Relaxed point defects in Li6CdGe3Te2S8 (C2)

Each is one defect in a periodic cell, named by the atoms that it adds and removes. Nearby atoms may have rearranged, and its site needn't be the most stable one. Unless it was free, the lattice is the bulk crystal's, which may come from another functional.

One S vacancy (Cd3Ge9Li18S23Te6, charge +2), loosely relaxed in r2SCAN:
59
Lattice="6.1872 -8.6326 0.0012 6.1872 8.6326 0.0012 -0.0632 0 12.6009" pbc="T T T"
Ge 6.179 8.385 0.004
S 4.418 1.428 0.536
S 4.361 -4.19 0.602
S 10.58 -1.359 0.622
Li 2.733 -2.524 1.243
Li 8.959 0.315 1.245
Li 2.81 3.128 1.163
Te 6.691 -1.385 1.885
Te 6.863 4.243 1.905
Te 6.833 -7.198 1.958
Li 4.521 -5.763 2.33
Li 4.88 5.996 2.544
Li 4.537 0.341 2.632
S 9.27 -4.202 3.258
S 3.001 -1.345 3.32
S 9.188 1.441 3.369
Ge 7.968 -2.587 3.664
Ge 1.233 -0.19 3.91
Ge 7.444 2.662 3.902
S 5.611 1.499 4.39
S 5.648 7.227 4.442
Li 3.334 -2.835 5.098
Li 9.977 -0.017 5.093
Li 3.71 2.84 5.08
S 1.924 1.206 5.532
S 8.131 -1.626 5.578
S 8.073 4.003 5.576
Cd 6.109 -0.095 6.302
Cd 6.173 5.547 6.357
Cd 6.31 -6.375 6.857
S 4.28 -1.732 6.972
S 4.24 4.056 7.056
S 10.334 1.111 7.166
Li 2.497 -0.144 7.54
Li 8.693 -3.011 7.576
Li 8.575 2.773 7.613
S 6.676 -4.253 8.102
S 6.634 1.456 8.242
S 6.659 7.247 8.218
Ge 4.837 -3.098 8.656
Ge 4.822 2.666 8.71
Ge 10.99 -0.293 8.791
S 3.089 -4.251 9.248
S 3.027 1.51 9.215
S 9.242 -1.474 9.325
Li 7.617 -5.5 9.975
Li 7.654 0.189 10.018
Li 7.634 5.977 10.013
Te 5.484 -1.489 10.611
Te 5.469 -7.241 10.675
Te 5.499 4.263 10.675
Li 3.307 0.29 11.286
Li 9.524 3.197 11.348
Li 9.563 -2.618 11.406
S 7.9 -4.279 12.011
S 1.703 -1.373 12.017
S 7.952 1.472 12.002
Ge 6.105 -3.168 12.522
Ge 6.144 2.562 12.571

One S vacancy (Cd3Ge9Li18S23Te6, charge -2), loosely relaxed in r2SCAN:
59
Lattice="6.1872 -8.6326 0.0012 6.1872 8.6326 0.0012 -0.0632 0 12.6009" pbc="T T T"
Ge 6.272 2.618 0.021
S 10.639 -1.339 0.609
S 4.501 1.499 0.642
Li 2.827 3.247 1.062
Te 6.562 -6.626 1.336
Li 8.824 0.132 1.271
Li 2.534 -2.197 1.506
Te 6.703 -1.687 1.787
Te 6.909 4.281 1.961
Li 4.779 0.131 2.632
Li 4.658 5.955 2.655
Li 4.619 -5.77 2.874
S 9.162 -4.313 3.292
S 9.101 1.353 3.347
S 3.14 -1.311 3.521
Ge 7.398 -3.111 3.816
Ge 1.196 -0.037 3.805
Ge 7.44 2.638 3.972
S 5.59 -4.295 4.423
S 5.594 1.51 4.433
S 5.617 7.074 4.48
Li 9.884 -0.261 5.029
Li 3.668 -2.964 5.079
Li 3.591 2.798 5.087
S 7.998 -1.753 5.508
S 8.104 4.005 5.6
S 1.941 1.202 5.721
Cd 6.226 -5.959 6.299
Cd 6.096 -0.228 6.276
Cd 6.128 5.528 6.315
S 10.385 1.196 6.912
S 4.189 -1.708 7.081
S 4.224 4.032 7.124
Li 8.583 -2.983 7.545
Li 2.417 -0.088 7.623
Li 8.662 2.79 7.633
S 6.627 -4.27 8.211
S 6.682 1.454 8.183
S 6.65 7.198 8.217
Ge 11.022 -0.166 8.568
Ge 4.876 2.639 8.733
Ge 4.871 -3.006 8.765
S 9.258 -1.33 9.18
S 3.101 -4.202 9.353
S 3.144 1.468 9.362
Li 7.734 -5.496 9.983
Li 7.589 0.193 10.017
Li 7.669 6.066 10.072
Te 5.531 -7.226 10.519
Te 5.529 -1.493 10.722
Te 5.589 4.275 10.681
Li 9.639 -2.394 11.281
Li 9.664 3.086 11.283
Li 3.473 0.277 11.405
S 8.163 -4.108 11.813
S 8.015 1.508 12.027
S 1.721 -1.268 12.088
Ge 6.046 -3.669 12.469
Ge 6.086 8.54 12.577

One S vacancy (Cd3Ge9Li18S23Te6, charge +1, atomic moments summing to 0.6 μB), loosely relaxed in r2SCAN:
59
Lattice="6.1872 -8.6326 0.0012 6.1872 8.6326 0.0012 -0.0632 0 12.6009" pbc="T T T"
Ge 6.197 8.401 0.003
S 4.4 1.489 0.531
S 4.358 -4.187 0.587
S 10.599 -1.341 0.61
Li 2.844 3.207 1.245
Li 2.737 -2.533 1.253
Li 8.93 0.283 1.257
Te 6.857 -7.186 1.938
Te 6.793 -1.458 1.904
Te 6.811 4.271 1.904
Li 4.553 -5.733 2.32
Li 4.676 0.261 2.548
Li 4.744 6.036 2.593
S 9.317 -4.217 3.312
S 3.032 -1.325 3.317
S 9.203 1.485 3.348
Ge 7.556 -3.038 3.901
Ge 1.26 -0.171 3.9
Ge 7.438 2.679 3.882
S 5.642 1.472 4.377
S 5.672 7.252 4.431
Li 9.924 -0.06 5.041
Li 3.734 2.829 5.019
Li 3.379 -2.845 5.077
S 1.936 1.209 5.543
S 8.16 -1.644 5.557
S 8.066 4.022 5.565
Cd 6.203 -0.174 6.272
Cd 6.151 5.554 6.333
Cd 6.301 -6.357 6.833
S 4.273 -1.726 6.982
S 4.219 4.064 7.038
S 10.334 1.097 7.14
Li 8.665 -2.939 7.547
Li 2.5 -0.134 7.547
Li 8.57 2.771 7.593
S 6.671 -4.249 8.107
S 6.625 1.456 8.213
S 6.657 7.243 8.215
Ge 4.835 -3.086 8.668
Ge 4.823 2.678 8.683
Ge 10.992 -0.284 8.787
S 3.084 -4.252 9.243
S 3.028 1.531 9.218
S 9.249 -1.457 9.357
Li 7.626 -5.469 9.987
Li 7.64 0.214 10.017
Li 7.638 5.982 10.016
Te 5.491 -1.473 10.613
Te 5.486 -7.228 10.666
Te 5.501 4.273 10.655
Li 3.336 0.313 11.289
Li 9.537 3.203 11.346
Li 9.559 -2.632 11.43
S 7.883 -4.285 12.032
S 1.726 -1.356 12.015
S 7.945 1.497 12.012
Ge 6.113 -3.118 12.573
Ge 6.137 2.598 12.567

One Te vacancy (Cd3Ge9Li18S24Te5, charge +2), loosely relaxed in r2SCAN:
59
Lattice="6.1872 -8.6326 0.0012 6.1872 8.6326 0.0012 -0.0632 0 12.6009" pbc="T T T"
Ge 6.163 -3.138 0.005
S 4.379 -4.284 0.561
S 10.586 -1.284 0.622
S 4.343 1.492 0.595
Li 2.885 3.312 1.246
Li 2.704 -2.691 1.261
Li 8.843 0.366 1.258
Te 6.795 -1.489 1.943
Te 6.799 4.246 1.921
Li 4.627 -5.437 2.588
Li 4.747 0.297 2.606
Li 4.757 5.935 2.595
S 9.271 -4.229 3.342
S 3.048 -1.328 3.309
S 9.275 1.515 3.313
Ge 7.499 -3.07 3.908
Ge 7.509 2.679 3.905
S 5.723 -4.339 4.365
Ge 1.425 -0.469 4.375
S 5.719 1.474 4.42
S 5.681 7.236 4.451
Li 3.81 -3.015 5.034
Li 9.817 -0.088 5.011
Li 3.8 2.816 5.008
S 8.131 4.096 5.521
S 8.096 -1.708 5.567
S 1.909 1.235 5.587
Cd 6.18 -0.203 6.333
Cd 6.07 -5.91 6.351
Cd 6.167 5.443 6.401
S 4.228 -1.703 7.034
S 10.361 1.17 6.982
S 4.19 4.048 7.053
Li 8.6 2.808 7.545
Li 8.591 -2.979 7.573
Li 2.489 -0.098 7.641
S 6.634 -4.286 8.229
S 6.657 1.502 8.197
S 6.656 7.244 8.175
Ge 10.989 -0.223 8.589
Ge 4.827 -3.073 8.706
Ge 4.843 2.677 8.692
S 3.071 -4.258 9.256
S 9.271 -1.378 9.267
S 3.074 1.528 9.266
Li 7.688 -5.482 10.014
Li 7.617 0.23 9.981
Li 7.643 5.963 9.986
Te 5.459 -7.184 10.55
Te 5.495 -1.474 10.668
Te 5.47 4.291 10.679
Li 9.461 -2.607 11.35
Li 3.408 0.354 11.296
Li 9.448 3.189 11.347
S 1.727 -1.292 12.044
S 7.86 1.48 11.997
S 7.879 -4.289 12.053
Ge 5.954 8.146 12.105
Ge 6.078 2.596 12.59

One Te vacancy (Cd3Ge9Li18S24Te5, charge -2), relaxed in r2SCAN:
59
Lattice="6.1872 -8.6326 0.0012 6.1872 8.6326 0.0012 -0.0632 0 12.6009" pbc="T T T"
Ge 6.186 2.632 0.026
Ge 0.114 0.018 0.37
S 4.429 -4.325 0.575
S 10.655 -1.388 0.618
S 4.391 1.491 0.605
Li 8.991 0.196 1.214
Li 2.793 3.216 1.207
Li 2.834 -2.505 1.286
Te 6.791 -1.506 1.913
Te 6.812 4.314 1.952
Li 4.78 -5.621 2.559
Li 4.642 0.175 2.614
Li 4.598 6.022 2.625
S 9.163 -4.315 3.323
S 9.247 1.469 3.283
S 2.985 -1.311 3.351
Ge 1.14 0.067 3.627
Ge 7.413 -3.124 3.889
Ge 7.504 2.675 3.879
S 5.616 -4.329 4.393
S 5.681 1.479 4.375
S 5.649 7.172 4.389
Li 3.637 -2.917 4.966
Li 9.92 -0.183 4.981
Li 3.646 2.741 5.086
S 8.043 -1.727 5.522
S 1.945 1.16 5.629
S 8.105 4.026 5.553
Cd 6.152 5.597 6.241
Cd 6.23 -6.034 6.302
Cd 6.135 -0.185 6.282
S 4.212 -1.688 7.038
S 10.385 1.156 6.956
S 4.25 4.038 7.071
Li 8.631 -2.98 7.548
Li 2.382 -0.085 7.587
Li 8.65 2.767 7.563
S 6.644 -4.265 8.162
S 6.655 1.461 8.21
S 6.625 7.202 8.208
Ge 4.834 -3.081 8.669
Ge 11.024 -0.159 8.674
Ge 4.843 2.669 8.732
S 9.253 -1.372 9.221
S 3.046 -4.203 9.255
S 3.1 1.491 9.334
Li 7.531 -5.59 9.979
Li 7.649 0.214 10.017
Li 7.64 6.094 10.1
Te 5.476 -7.273 10.621
Te 5.502 -1.492 10.663
Te 5.52 4.298 10.682
Li 9.613 3.114 11.273
Li 9.6 -2.486 11.375
Li 3.321 0.224 11.401
S 7.939 -4.265 11.971
S 7.907 1.498 12.032
S 1.71 -1.359 12.115
Ge 6.134 -3.18 12.578

One Li vacancy (Cd3Ge9Li17S24Te6, charge -1), loosely relaxed in r2SCAN:
59
Lattice="6.1872 -8.6326 0.0012 6.1872 8.6326 0.0012 -0.0632 0 12.6009" pbc="T T T"
Ge 6.189 -3.173 0.002
Ge 6.165 2.618 0.031
Ge 6.2 8.393 0.056
S 4.479 -4.33 0.629
S 10.583 -1.386 0.563
S 4.362 1.5 0.592
Li 2.822 -2.661 1.267
Li 9.01 0.354 1.297
Li 2.649 3.124 1.299
Te 6.848 -1.476 1.918
Te 6.613 -7.189 1.993
Te 6.804 4.287 1.953
Li 4.707 0.209 2.584
Li 4.672 5.998 2.583
S 9.245 -4.234 3.337
S 3.019 -1.341 3.304
S 9.246 1.541 3.37
Ge 7.451 -3.097 3.904
Ge 1.254 -0.163 3.862
Ge 7.484 2.649 3.924
S 5.669 -4.336 4.268
S 5.632 1.482 4.41
S 5.655 7.228 4.406
Li 3.719 -3.025 4.947
Li 9.861 -0.086 5.016
Li 3.675 2.794 5.032
S 1.892 1.178 5.549
S 8.076 -1.703 5.557
S 8.075 4.067 5.567
Cd 6.135 -5.908 6.208
Cd 6.144 -0.2 6.275
Cd 6.16 5.574 6.29
S 4.222 -1.729 7.006
S 10.43 1.192 7.043
S 4.227 4.067 7.056
Li 2.44 -0.098 7.541
Li 8.61 -2.957 7.569
Li 8.632 2.8 7.569
S 6.648 -4.29 8.175
S 6.658 1.474 8.191
S 6.665 7.232 8.214
Ge 4.85 -3.075 8.682
Ge 11.052 -0.176 8.698
Ge 4.853 2.679 8.695
S 3.085 -4.232 9.285
S 9.282 -1.346 9.26
S 3.09 1.506 9.259
Li 7.628 -5.524 10.006
Li 7.633 0.241 10.018
Li 7.644 6.013 10.05
Te 5.518 -7.24 10.683
Te 5.513 -1.483 10.655
Te 5.509 4.287 10.67
Li 9.548 -2.569 11.332
Li 3.375 0.287 11.339
Li 9.567 3.195 11.387
S 7.948 -4.249 12.003
S 7.897 1.507 12.034
S 1.748 -1.357 12.069

One Cd vacancy (Cd2Ge9Li18S24Te6, charge -1, atomic moments summing to 0.6 μB), relaxed in r2SCAN:
59
Lattice="6.1872 -8.6326 0.0012 6.1872 8.6326 0.0012 -0.0632 0 12.6009" pbc="T T T"
S 4.424 -4.297 0.632
S 10.578 -1.38 0.574
S 4.399 1.487 0.589
Li 2.77 -2.621 1.225
Li 8.984 0.325 1.242
Li 2.734 3.171 1.245
Te 6.839 -1.483 1.908
Te 6.813 4.272 1.923
Te 6.826 -7.273 1.953
Li 4.698 0.2 2.598
Li 4.697 5.99 2.569
Li 4.769 -5.481 2.741
S 9.255 -4.217 3.304
S 3.084 -1.453 3.295
S 9.245 1.529 3.316
Ge 7.505 -3.048 3.939
Ge 1.346 -0.251 3.926
Ge 7.483 2.681 3.914
S 5.66 1.491 4.397
S 5.703 7.173 4.372
S 5.783 -4.238 4.561
Li 3.607 2.764 5.01
Li 3.771 -2.968 5.084
Li 10.017 -0.02 5.053
S 8.155 -1.6 5.524
S 1.855 1.155 5.506
S 8.104 4.053 5.563
Cd 6.159 -0.194 6.3
Cd 6.153 5.537 6.301
S 4.202 4.049 7.03
S 4.157 -1.595 7.071
S 10.469 1.167 7.088
Li 8.536 -2.965 7.516
Li 2.287 -0.026 7.554
Li 8.707 2.763 7.578
S 6.527 -4.233 8.04
S 6.654 1.497 8.197
S 6.603 7.172 8.227
Ge 4.804 -3.044 8.658
Ge 10.956 -0.249 8.66
Ge 4.828 2.682 8.679
S 3.05 -4.21 9.283
S 9.221 -1.451 9.296
S 3.067 1.528 9.279
Li 7.531 -5.499 9.853
Li 7.617 0.205 9.997
Li 7.607 5.988 10.027
Te 5.475 -7.278 10.639
Te 5.468 -1.475 10.685
Te 5.493 4.27 10.671
Li 3.323 0.324 11.347
Li 9.579 3.177 11.339
Li 9.534 -2.621 11.365
S 7.883 -4.3 11.955
S 1.731 -1.379 12.019
S 7.925 1.501 12.001
Ge 6.123 -3.158 12.596
Ge 6.128 2.608 12.598
Ge 6.124 8.382 12.601

One Ge vacancy (Cd3Ge8Li18S24Te6, charge -4), relaxed in r2SCAN:
59
Lattice="6.1872 -8.6326 0.0012 6.1872 8.6326 0.0012 -0.0632 0 12.6009" pbc="T T T"
Ge 6.182 2.511 0.004
Ge 6.185 8.517 0.002
S 4.116 -4.548 0.6
S 10.591 -1.262 0.59
S 4.442 1.371 0.639
Li 2.982 -2.654 1.12
Li 2.918 3.211 1.247
Li 8.789 0.255 1.355
Te 6.808 -1.66 1.806
Te 6.813 -7.052 1.922
Te 6.738 4.265 1.911
Li 4.607 5.994 2.545
Li 4.555 -5.475 2.56
Li 4.925 0.082 2.609
S 3.034 -1.336 3.275
S 9.253 -4.228 3.443
S 9.175 1.504 3.438
Ge 7.45 -2.988 3.834
Ge 1.277 -0.129 3.809
Ge 7.411 2.702 3.904
S 5.669 -4.287 4.4
S 5.657 7.255 4.361
S 5.607 1.507 4.457
Li 3.716 -2.963 4.941
Li 9.835 -0.132 5.083
Li 3.652 2.809 5.088
S 8.056 4.111 5.535
S 8.097 -1.729 5.643
S 1.879 1.172 5.557
Cd 6.157 -5.888 6.305
Cd 6.157 -0.228 6.302
Cd 6.158 5.654 6.304
S 4.216 -1.727 6.961
S 10.434 1.173 7.047
S 4.259 4.111 7.068
Li 2.479 -0.129 7.521
Li 8.66 2.81 7.516
Li 8.599 -2.965 7.662
S 6.703 1.508 8.147
S 6.643 -4.282 8.207
S 6.658 7.259 8.244
Ge 4.899 2.703 8.701
Ge 4.863 -2.984 8.772
Ge 11.038 -0.125 8.794
S 3.059 -4.223 9.159
S 3.131 1.51 9.167
S 9.28 -1.332 9.323
Li 7.386 0.083 9.994
Li 7.748 -5.471 10.051
Li 7.71 6.002 10.057
Te 5.483 -7.049 10.689
Te 5.585 4.266 10.691
Te 5.499 -1.654 10.798
Li 3.518 0.262 11.249
Li 9.373 3.206 11.352
Li 9.365 -2.643 11.464
S 8.224 -4.521 11.99
S 1.719 -1.256 12.013
S 7.857 1.366 11.97

One Ge vacancy (Cd3Ge8Li18S24Te6, charge -3, atomic moments summing to 0.6 μB), relaxed in r2SCAN:
59
Lattice="6.1872 -8.6326 0.0012 6.1872 8.6326 0.0012 -0.0632 0 12.6009" pbc="T T T"
Ge 6.184 2.536 0.005
Ge 6.189 8.455 0.002
S 4.207 -4.516 0.567
S 10.584 -1.297 0.601
S 4.429 1.407 0.636
Li 3.111 -2.541 1.091
Li 2.865 3.188 1.309
Li 8.786 0.243 1.35
Te 6.808 -1.655 1.803
Te 6.818 -7.129 1.935
Te 6.839 4.279 1.886
Li 4.623 -5.482 2.569
Li 4.932 0.11 2.607
Li 4.675 5.97 2.551
S 3.065 -1.339 3.283
S 9.272 -4.217 3.435
S 9.215 1.513 3.403
Ge 7.469 -2.975 3.836
Ge 1.297 -0.164 3.84
Ge 7.447 2.699 3.897
S 5.698 -4.284 4.397
S 5.637 1.518 4.444
S 5.678 7.238 4.372
Li 3.739 -2.967 4.96
Li 9.855 -0.126 5.059
Li 3.668 2.806 5.079
S 8.08 4.103 5.531
S 8.104 -1.71 5.633
S 1.889 1.169 5.556
Cd 6.157 -5.9 6.303
Cd 6.157 -0.218 6.303
Cd 6.157 5.609 6.304
S 4.209 -1.709 6.97
S 10.423 1.17 7.046
S 4.232 4.103 7.072
Li 2.458 -0.125 7.542
Li 8.644 2.808 7.524
Li 8.573 -2.967 7.643
S 6.614 -4.282 8.207
S 6.673 1.522 8.16
S 6.636 7.24 8.233
Ge 4.861 2.701 8.709
Ge 4.842 -2.973 8.769
Ge 11.017 -0.16 8.761
S 3.038 -4.212 9.168
S 3.093 1.515 9.201
S 9.246 -1.333 9.313
Li 7.679 -5.483 10.035
Li 7.379 0.115 9.995
Li 7.636 5.974 10.053
Te 5.485 -7.128 10.673
Te 5.472 4.28 10.72
Te 5.509 -1.65 10.801
Li 3.528 0.243 11.252
Li 9.437 3.189 11.296
Li 9.218 -2.516 11.5
S 8.135 -4.496 12.024
S 1.732 -1.296 12.003
S 7.875 1.408 11.97

One interstitial S atom (Cd3Ge9Li18S25Te6, charge -2), relaxed in r2SCAN:
61
Lattice="6.1872 -8.6326 0.0012 6.1872 8.6326 0.0012 -0.0632 0 12.6009" pbc="T T T"
S 10.446 -1.572 0.485
S 4.523 1.383 0.516
S 4.499 -4.378 0.74
Ge 6.605 -3.732 0.744
Li 3.102 3.247 0.695
Li 2.953 -2.56 1.169
Li 9.067 0.329 1.223
Te 6.817 -7.367 1.564
Te 6.877 4.275 1.87
Te 6.939 -1.439 1.952
S 7.765 -4.767 2.4
Li 4.796 6.038 2.533
Li 4.798 0.212 2.559
Li 4.891 -5.497 2.819
S 3.101 -1.295 3.276
S 9.243 1.559 3.361
Ge 1.348 -0.053 3.743
Ge 7.447 2.702 3.898
Ge 7.605 -2.994 4.035
S 5.729 7.431 4.232
S 3.616 5.04 4.288
S 5.622 1.518 4.37
S 5.594 -4.009 4.618
Li 9.815 -0.109 5.029
Li 3.556 -2.856 5.091
Li 3.732 2.83 5.096
S 1.879 1.32 5.44
S 7.906 4.146 5.533
S 7.902 -1.439 5.712
Cd 5.754 5.55 6.059
Cd 6.082 -5.851 6.277
Cd 5.91 -0.132 6.392
S 10.349 1.238 6.994
S 4.016 -1.649 7.109
S 4.067 3.961 7.232
Li 8.492 -2.93 7.51
Li 2.251 -0.038 7.507
Li 8.523 2.845 7.538
S 6.475 7.182 8.002
S 6.561 -4.217 8.183
S 6.564 1.513 8.233
Ge 10.923 -0.2 8.61
Ge 4.793 -2.957 8.798
Ge 4.716 2.593 8.828
S 9.144 -1.329 9.18
S 3.082 -4.287 9.262
S 2.946 1.406 9.343
Li 7.528 5.88 9.769
Li 7.436 -5.631 9.86
Li 7.423 0.156 10.008
Te 5.461 -7.389 10.655
Te 5.447 4.239 10.717
Te 5.472 -1.552 10.798
Li 9.372 -2.538 11.195
Li 3.378 0.082 11.292
Li 9.673 3.24 11.361
S 7.896 -4.287 11.71
S 1.692 -1.662 11.85
S 8.038 1.513 11.933
Ge 6.074 8.05 12.495
Ge 6.229 2.558 12.567

One interstitial S atom (Cd3Ge9Li18S25Te6, charge -1, atomic moments summing to 0.7 μB), relaxed in r2SCAN:
61
Lattice="6.1872 -8.6326 0.0012 6.1872 8.6326 0.0012 -0.0632 0 12.6009" pbc="T T T"
S 10.438 -1.589 0.462
S 4.572 1.316 0.453
Li 3.163 3.168 0.498
S 4.566 -4.463 0.755
Ge 6.701 -3.931 0.822
Li 3.01 -2.586 1.146
Li 9.015 0.289 1.195
Te 6.544 -7.456 1.765
Te 6.886 -1.557 1.93
Te 6.848 4.272 1.868
S 7.886 -5.176 2.313
Li 4.734 6.026 2.526
Li 4.736 0.209 2.553
Li 4.636 -5.502 2.867
S 3.058 -1.337 3.275
S 9.143 1.477 3.348
Ge 1.283 -0.178 3.832
Ge 7.394 2.682 3.894
S 9.43 -3.639 4.036
Ge 7.426 -2.742 4.209
S 5.533 1.553 4.365
S 5.671 7.257 4.351
S 5.619 -4.044 4.563
Li 3.592 -2.864 5.074
Li 9.835 -0.1 5.054
Li 3.618 2.868 5.066
S 1.852 1.248 5.466
S 8.019 4.078 5.524
S 7.875 -1.319 5.832
Cd 6.043 5.553 6.244
Cd 6.132 -5.85 6.307
Cd 5.815 -0.011 6.429
S 10.402 1.237 6.993
S 4.029 -1.656 7.083
S 4.14 4.097 7.108
Li 2.312 -0.024 7.535
Li 8.529 -2.894 7.556
Li 8.607 2.833 7.551
S 6.573 7.233 8.125
S 6.599 -4.189 8.16
S 6.595 1.603 8.214
Ge 10.968 -0.172 8.632
Ge 4.82 -2.942 8.789
Ge 4.77 2.735 8.751
S 9.173 -1.279 9.186
S 3.002 1.541 9.245
S 3.113 -4.273 9.258
Li 7.45 -5.596 9.841
Li 7.614 5.911 9.872
Li 7.415 0.196 9.99
Te 5.491 -7.342 10.669
Te 5.469 4.304 10.718
Te 5.478 -1.53 10.78
Li 9.376 -2.512 11.169
Li 3.422 0.158 11.166
Li 9.703 3.235 11.344
S 7.907 -4.248 11.676
S 1.75 -1.539 11.902
S 8.058 1.529 11.917
Ge 6.239 2.557 12.535
Ge 6.052 8.061 12.469

One interstitial S atom (Cd3Ge9Li18S25Te6, charge -3, atomic moments summing to 0.6 μB), loosely relaxed in r2SCAN:
61
Lattice="6.1872 -8.6326 0.0012 6.1872 8.6326 0.0012 -0.0632 0 12.6009" pbc="T T T"
S 10.449 -1.598 0.505
S 4.548 1.418 0.511
S 4.547 -4.415 0.748
Li 3.103 3.247 0.675
Ge 6.661 -3.767 0.809
Li 3.02 -2.572 1.165
Li 9.048 0.3 1.186
Te 6.899 -7.331 1.527
Te 6.899 -1.385 1.812
Te 6.917 4.271 1.875
S 7.827 -4.838 2.43
Li 4.809 0.206 2.54
Li 4.833 6.037 2.552
Li 4.871 -5.542 2.825
S 3.107 -1.275 3.269
S 9.211 1.521 3.341
Ge 1.376 0.011 3.729
Ge 7.44 2.695 3.9
Ge 7.592 -2.921 4.069
S 5.757 7.509 4.191
S 3.713 5.084 4.339
S 5.601 1.529 4.355
S 5.474 -4.039 4.585
Li 9.817 -0.113 5.035
Li 3.512 -2.862 5.093
Li 3.736 2.875 5.096
S 1.88 1.367 5.45
S 7.881 4.139 5.544
S 7.92 -1.372 5.801
Cd 5.706 5.536 6.001
Cd 6.037 -5.809 6.24
Cd 5.902 -0.102 6.388
S 10.347 1.24 7.006
S 4.006 -1.623 7.096
S 4.026 3.939 7.279
Li 8.487 -2.919 7.526
Li 2.225 -0.03 7.501
Li 8.505 2.828 7.539
S 6.451 7.163 7.968
S 6.555 -4.21 8.175
S 6.532 1.509 8.269
Ge 10.915 -0.21 8.611
Ge 4.774 -2.956 8.773
Ge 4.67 2.569 8.856
S 9.148 -1.342 9.222
S 3.067 -4.291 9.251
S 2.919 1.362 9.395
Li 7.507 5.871 9.74
Li 7.414 -5.638 9.86
Li 7.418 0.146 10.027
Te 5.472 -7.428 10.651
Te 5.431 4.236 10.697
Te 5.46 -1.575 10.768
Li 9.377 -2.557 11.228
Li 3.382 0.046 11.338
Li 9.726 3.26 11.347
S 7.894 -4.299 11.71
S 1.707 -1.729 11.842
S 8.069 1.554 11.906
Ge 6.105 8.013 12.537
Ge 6.256 2.589 12.554

One interstitial Te atom (Cd3Ge9Li18S24Te7, charge -2), loosely relaxed in r2SCAN:
61
Lattice="6.1872 -8.6326 0.0012 6.1872 8.6326 0.0012 -0.0632 0 12.6009" pbc="T T T"
Ge 6.199 2.413 0.015
Ge 4.877 -2.422 0.431
S 10.668 -1.177 0.6
S 4.474 1.198 0.574
S 3.52 -4.4 0.65
Li 2.167 -2.629 1.391
Li 9.1 0.471 1.385
Li 3.06 3.062 1.381
Te 6.854 -7.119 2.042
Te 6.447 4.119 2.007
Te 7.225 -1.408 2.09
Li 4.588 -5.37 2.527
Li 4.914 -0.008 2.632
Li 4.415 6.091 2.574
S 3.023 -1.451 3.292
S 9.29 1.61 3.464
S 3.098 4.324 3.503
Ge 1.272 -0.253 3.877
Ge 7.546 -3.045 3.97
Ge 7.428 2.65 3.958
S 5.699 -4.266 4.377
S 5.643 7.149 4.382
S 5.659 1.4 4.486
Li 3.694 -3.033 4.954
Li 9.873 -0.155 5.06
Li 3.7 2.691 5.132
S 1.901 1.088 5.586
S 8.063 4.067 5.564
S 8.167 -1.77 5.729
Cd 6.184 -5.967 6.251
Cd 6.218 -0.278 6.346
Cd 6.154 5.57 6.314
S 4.24 -1.766 6.914
S 10.475 1.126 7.025
S 4.271 4.045 7.077
Li 8.711 2.77 7.516
Li 2.495 -0.182 7.553
Li 8.66 -3.048 7.678
S 6.675 -4.334 8.184
S 6.743 1.486 8.158
S 6.721 7.151 8.231
Ge 4.886 -3.062 8.64
Ge 11.115 -0.222 8.728
Ge 4.927 2.658 8.696
S 3.104 -4.237 9.184
S 3.117 1.523 9.174
S 9.324 -1.383 9.269
Li 7.643 0.174 9.949
Li 7.84 -5.423 10.029
Li 7.743 5.991 10.09
Te 5.498 -1.409 10.457
Te 5.553 -7.101 10.568
Te 5.675 4.178 10.707
Li 3.42 0.281 11.199
Li 9.381 3.093 11.24
Li 9.62 -2.371 11.405
S 8.699 -4.419 11.979
S 7.925 1.298 12.037
S 1.742 -1.258 12.057
Te 6.327 -4.56 12.578
Ge 0 -0.042 12.593

One interstitial Te atom (Cd3Ge9Li18S24Te7, charge -1, atomic moments summing to 0.6 μB), loosely relaxed in r2SCAN:
61
Lattice="6.1872 -8.6326 0.0012 6.1872 8.6326 0.0012 -0.0632 0 12.6009" pbc="T T T"
Ge 6.2 8.547 0.014
Ge 5.196 -2.515 0.32
S 10.63 -1.255 0.604
S 4.561 1.181 0.552
S 3.659 -4.178 0.746
Li 8.98 0.333 1.316
Li 3.095 3.013 1.337
Li 2.18 -2.517 1.411
Te 6.502 4.142 1.999
Te 6.852 -7.179 2.07
Te 6.901 -1.368 2.178
Li 4.598 -5.446 2.551
Li 4.507 6.06 2.598
Li 4.717 0.166 2.744
S 3.007 -1.423 3.341
S 9.237 -4.281 3.408
S 9.213 1.522 3.381
Ge 1.242 -0.269 3.937
Ge 7.481 -3.098 3.976
Ge 7.418 2.645 3.953
S 5.671 -4.331 4.408
S 5.626 7.137 4.432
S 5.622 1.47 4.535
Li 3.698 -3.047 4.955
Li 9.871 -0.141 5.057
Li 3.65 2.761 5.11
S 1.89 1.106 5.598
S 8.102 4.032 5.562
S 8.146 -1.777 5.674
Cd 6.172 -5.99 6.316
Cd 6.207 -0.275 6.326
Cd 6.191 5.522 6.328
S 4.234 -1.767 6.912
S 10.442 1.122 7.036
S 4.269 4.048 7.072
Li 2.478 -0.193 7.543
Li 8.658 -3.042 7.641
Li 8.683 2.756 7.561
S 6.675 -4.306 8.196
S 6.723 1.444 8.182
S 6.696 7.151 8.227
Ge 4.873 -3.059 8.634
Ge 11.071 -0.256 8.709
Ge 4.913 2.641 8.678
S 3.102 1.508 9.146
S 3.113 -4.234 9.222
S 9.276 -1.397 9.254
Li 7.828 -5.449 9.974
Li 7.674 0.205 10.016
Li 7.748 6.02 10.071
Te 5.419 -1.352 10.469
Te 5.538 -7.166 10.558
Te 5.701 4.181 10.662
Li 3.327 0.363 11.228
Li 9.738 -2.425 11.326
Li 9.524 3.225 11.324
S 8.842 -4.488 11.882
S 1.712 -1.25 12.044
S 8.026 1.441 12.026
Te 6.531 -4.622 12.538
Ge 6.181 2.466 12.597
